Relaxed crystal structures

CsGaH4 (F-43m), relaxed in r2SCAN:
{"group": "F-43m", "cell": {"a": 7.89}, "sites": [["Cs", "4a", 0, 0, 0], ["Ga", "4b", 0.5, 0.5, 0.5], ["H", "16e", 0.616, 0.616, 0.616]]}

TlBH4 (F-43m), relaxed in r2SCAN:
{"group": "F-43m", "cell": {"a": 6.784}, "sites": [["Tl", "4a", 0, 0, 0], ["B", "4b", 0.5, 0.5, 0.5], ["H", "16e", 0.6045, 0.6045, 0.6045]]}

CsCuH4 (P4/mmm), relaxed in r2SCAN:
{"group": "P4/mmm", "cell": {"a": 5.203, "c": 4.188}, "sites": [["Cs", "1d", 0.5, 0.5, 0.5], ["Cu", "1a", 0, 0, 0], ["H", "4j", 0.202, 0.202, 0]]}

CsCuH4 (I4/mcm), relaxed in r2SCAN:
{"group": "I4/mcm", "cell": {"a": 6.371, "c": 10.625}, "sites": [["Cs", "4a", 0, 0, 0.25], ["Cu", "4d", 0, 0.5, 0], ["H", "16l", 0.1176, 0.6176, 0.0984]]}

CsInH4 (I-42m), relaxed in r2SCAN:
{"group": "I-42m", "cell": {"a": 6.106, "c": 7.989}, "sites": [["Cs", "2a", 0, 0, 0], ["In", "2b", 0, 0, 0.5], ["H", "8i", 0.1646, 0.1646, 0.3679]]}

CsInH4 (P4/mmm), relaxed in r2SCAN:
{"group": "P4/mmm", "cell": {"a": 4.088, "c": 5.828}, "sites": [["Cs", "1d", 0.5, 0.5, 0.5], ["In", "1a", 0, 0, 0], ["H", "2f", 0, 0.5, 0], ["H", "2g", 0, 0, 0.3094]]}

BaZnH4 (F-43m), relaxed in r2SCAN:
{"group": "F-43m", "cell": {"a": 7.059}, "sites": [["Ba", "4a", 0, 0, 0], ["Zn", "4b", 0.5, 0.5, 0.5], ["H", "16e", 0.6311, 0.6311, 0.6311]]}

CaZnH4 (I-42m), relaxed in r2SCAN:
{"group": "I-42m", "cell": {"a": 4.797, "c": 6.089}, "sites": [["Ca", "2a", 0, 0, 0], ["Zn", "2b", 0, 0, 0.5], ["H", "8i", 0.1891, 0.1891, 0.3368]]}

BaCdH4 (I-42m), relaxed in r2SCAN:
{"group": "I-42m", "cell": {"a": 5.455, "c": 7.084}, "sites": [["Ba", "2a", 0, 0, 0], ["Cd", "2b", 0, 0, 0.5], ["H", "8i", 0.1839, 0.1839, 0.3392]]}

BaCdH4 (I41/a), relaxed in r2SCAN:
{"group": "I4_1/a", "origin": 1, "cell": {"a": 5.399, "c": 13.206}, "sites": [["Ba", "4b", 0, 0, 0.5], ["Cd", "4a", 0, 0, 0], ["H", "16f", 0.2731, 0.0859, 0.074]]}

BaCdH4 (Cmc21), relaxed in r2SCAN:
{"group": "Cmc2_1", "cell": {"a": 4.306, "b": 13.637, "c": 6.05}, "sites": [["Ba", "4a", 0.5, 0.3643, 0.463], ["Cd", "4a", 0, 0.4027, -0.0218], ["H", "4a", 0, 0.3212, 0.7295], ["H", "4a", 0, 0.3085, 0.2028], ["H", "4a", 0, 0.4694, 0.3911], ["H", "4a", 0.5, 0.4231, 0.0273]]}

BaCdH4 (P21/c), relaxed in r2SCAN:
{"group": "P2_1/c", "cell": {"a": 5.011, "b": 5.298, "c": 6.853, "beta": 107.62}, "sites": [["Cd", "2a", 0, 0, 0], ["Ba", "2d", 0.5, 0, 0.5], ["H", "4e", 0.3717, 0.0524, 0.1113], ["H", "4e", 0.9371, 0.1839, 0.2978]]}

BaZnH4 (P21/m), relaxed in r2SCAN:
{"group": "P2_1/m", "cell": {"a": 4.877, "b": 5.191, "c": 6.996, "beta": 108.59}, "sites": [["Ba", "2e", 0.1498, 0.25, 0.2575], ["Zn", "2e", 0.3529, 0.25, 0.7774], ["H", "2e", 0.6563, 0.25, -0.0445], ["H", "2e", 1.0732, 0.25, 0.8555], ["H", "4f", 0.3148, -0.0013, 0.6274]]}

BaCdH4 (P21/m), relaxed in PBEsol:
{"group": "P2_1/m", "cell": {"a": 4.605, "b": 5.648, "c": 6.978, "beta": 108.61}, "sites": [["Ba", "2e", 0.1589, 0.25, 0.2674], ["Cd", "2e", 0.3426, 0.25, 0.7979], ["H", "2e", 0.5854, 0.25, 0.0556], ["H", "2e", 0.9597, 0.25, 0.8371], ["H", "4f", 0.3154, 0.0008, 0.6217]]}

SrZnH4 (P21/m), relaxed in PBEsol:
{"group": "P2_1/m", "cell": {"a": 4.405, "b": 5.104, "c": 6.445, "beta": 109.02}, "sites": [["Sr", "2e", 0.1615, 0.25, 0.2647], ["Zn", "2e", 0.3389, 0.25, 0.7913], ["H", "2e", 0.6127, 0.25, 0.0267], ["H", "2e", 0.9933, 0.25, 0.838], ["H", "4f", 0.3177, -0.002, 0.6255]]}

BaCdH4 (Cc), relaxed in r2SCAN:
{"group": "Cc", "cell": {"a": 4.532, "b": 13.519, "c": 5.92, "beta": 90.73}, "sites": [["Ba", "4a", 0.5, 0.3652, 0.463], ["Cd", "4a", 0.0483, 0.4002, 0.9689], ["H", "4a", 0.9951, 0.3175, 0.7201], ["H", "4a", 0.9822, 0.3105, 0.2006], ["H", "4a", 0.9675, 0.4719, 0.4095], ["H", "4a", 0.4639, 0.4201, 0.0075]]}
